Relaxed structures: P63/mmc Ti2AlN(0001) on Pnma SrNbO3(010)

17 cells of Ti2AlN(0001) on 4 of SrNbO3(010), with [14-50] along [10-1]; the film is strained by +2.6% and −3.5% in the plane and +0.4% along its normal. The learned potential PET-MAD placed the film on the substrate, for up to three pairs of terminations. DFT then relaxed up to 6 Å on each side of the interface, with the rest of the substrate held and the rest of the film rigid, and the same atoms of each slab alone.

The strained slab of P63/mmc Ti2AlN(0001) alone (34 Al, 34 N and 68 Ti atoms), relaxed in r2SCAN+rVV10:
136
Lattice="5.6759 5.6838 0 -11.3518 11.3677 0 0 0 25.6" pbc="T T F"
Ti 0.182 0.51 7.131
Ti -1.487 2.85 7.131
Ti 1.518 3.184 7.131
Ti -3.157 5.191 7.131
Ti -0.152 5.525 7.131
Ti 2.853 5.859 7.131
Ti -4.826 7.531 7.131
Ti -1.821 7.865 7.131
Ti 1.184 8.2 7.131
Ti -9.5 9.537 7.131
Ti -6.495 9.871 7.131
Ti -3.49 10.206 7.131
Ti -0.486 10.54 7.131
Ti -8.165 12.212 7.131
Ti -5.16 12.546 7.131
Ti -2.155 12.88 7.131
Ti -6.829 14.886 7.131
N 0.069 2.187 8.271
N -1.6 4.527 8.271
N 1.405 4.861 8.271
N 4.41 5.196 8.271
N -6.275 6.533 8.271
N -3.27 6.867 8.271
N -0.265 7.202 8.271
N 2.74 7.536 8.271
N -7.944 8.873 8.271
N -4.939 9.208 8.271
N -1.934 9.542 8.271
N 1.071 9.876 8.271
N -9.613 11.214 8.271
N -6.609 11.548 8.271
N -3.604 11.882 8.271
N -8.278 13.889 8.271
N -5.273 14.223 8.271
Ti -3.049 3.526 9.437
Ti -0.044 3.861 9.437
Ti 2.961 4.195 9.437
Ti -4.718 5.867 9.437
Ti -1.713 6.201 9.437
Ti 1.292 6.535 9.437
Ti 4.297 6.87 9.437
Ti -6.387 8.207 9.437
Ti -3.382 8.541 9.437
Ti -0.377 8.876 9.437
Ti -8.057 10.547 9.437
Ti -5.052 10.882 9.437
Ti -2.047 11.216 9.437
Ti -9.726 12.888 9.437
Ti -6.721 13.222 9.437
Ti -3.716 13.557 9.437
Ti -5.386 15.897 9.437
Al 0.207 0.551 11.684
Al -1.462 2.891 11.684
Al 1.543 3.226 11.684
Al -3.131 5.232 11.684
Al -0.126 5.566 11.684
Al 2.878 5.9 11.684
Al -4.801 7.572 11.684
Al -1.796 7.906 11.684
Al 1.209 8.241 11.684
Al -9.475 9.578 11.684
Al -6.47 9.912 11.684
Al -3.465 10.247 11.684
Al -0.46 10.581 11.684
Al -8.14 12.253 11.684
Al -5.135 12.587 11.684
Al -2.13 12.922 11.684
Al -6.804 14.928 11.684
Ti -3.035 3.544 13.894
Ti -0.03 3.879 13.894
Ti 2.975 4.213 13.894
Ti -4.704 5.885 13.894
Ti -1.699 6.219 13.894
Ti 1.306 6.553 13.894
Ti 4.31 6.888 13.894
Ti -6.374 8.225 13.894
Ti -3.369 8.559 13.894
Ti -0.364 8.894 13.894
Ti -8.043 10.566 13.894
Ti -5.038 10.9 13.894
Ti -2.033 11.234 13.894
Ti -9.712 12.906 13.894
Ti -6.707 13.24 13.894
Ti -3.703 13.575 13.894
Ti -5.372 15.915 13.894
N 0.074 2.199 15.061
N -1.595 4.539 15.061
N 1.41 4.873 15.061
N 4.415 5.208 15.061
N -6.269 6.545 15.061
N -3.265 6.88 15.061
N -0.26 7.214 15.061
N 2.745 7.548 15.061
N -7.939 8.886 15.061
N -4.934 9.22 15.061
N -1.929 9.554 15.061
N 1.076 9.889 15.061
N -9.608 11.226 15.061
N -6.603 11.56 15.061
N -3.598 11.895 15.061
N -8.273 13.901 15.061
N -5.268 14.235 15.061
Ti 0.179 0.521 16.233
Ti -1.49 2.861 16.233
Ti 1.515 3.196 16.233
Ti -3.16 5.202 16.233
Ti -0.155 5.536 16.233
Ti 2.85 5.871 16.233
Ti -4.829 7.542 16.233
Ti -1.824 7.877 16.233
Ti 1.181 8.211 16.233
Ti -9.503 9.548 16.233
Ti -6.498 9.883 16.233
Ti -3.494 10.217 16.233
Ti -0.489 10.551 16.233
Ti -8.168 12.223 16.233
Ti -5.163 12.557 16.233
Ti -2.158 12.892 16.233
Ti -6.832 14.898 16.233
Al -3.085 3.501 18.465
Al -0.08 3.835 18.465
Al 2.925 4.17 18.465
Al -4.754 5.841 18.465
Al -1.749 6.176 18.465
Al 1.256 6.51 18.465
Al 4.261 6.844 18.465
Al -6.423 8.182 18.465
Al -3.419 8.516 18.465
Al -0.414 8.85 18.465
Al -8.093 10.522 18.465
Al -5.088 10.856 18.465
Al -2.083 11.191 18.465
Al -9.762 12.863 18.465
Al -6.757 13.197 18.465
Al -3.752 13.531 18.465
Al -5.422 15.872 18.465
